Relaxed structures from a DFT study of the gas-phase abstraction ScBr3 + H → ScBr2 + HBr

They can include metastable forms and fragments. Learned potentials proposed many of the starting structures.

The reactants' complex (3 Br, 1 H and 1 Sc atoms, doublet), relaxed in ωB97X-D3(BJ):
5
pbc="F F F"
Sc 0.328 0.02 -0.103
Br -2.072 -0.103 -0.794
Br 1.639 -2.01 -0.12
Br 1.382 2.193 -0.009
H -1.277 -0.101 1.027
